Relaxed crystal structures

KAu (F-43m), relaxed in PBE:
{"group": "F-43m", "cell": {"a": 7.621}, "sites": [["K", "4a", 0, 0, 0], ["Au", "4c", 0.25, 0.25, 0.25]]}

CsNa (F-43m), relaxed in PBE:
{"group": "F-43m", "cell": {"a": 9.77}, "sites": [["Cs", "4a", 0, 0, 0], ["Na", "4c", 0.25, 0.25, 0.25]]}
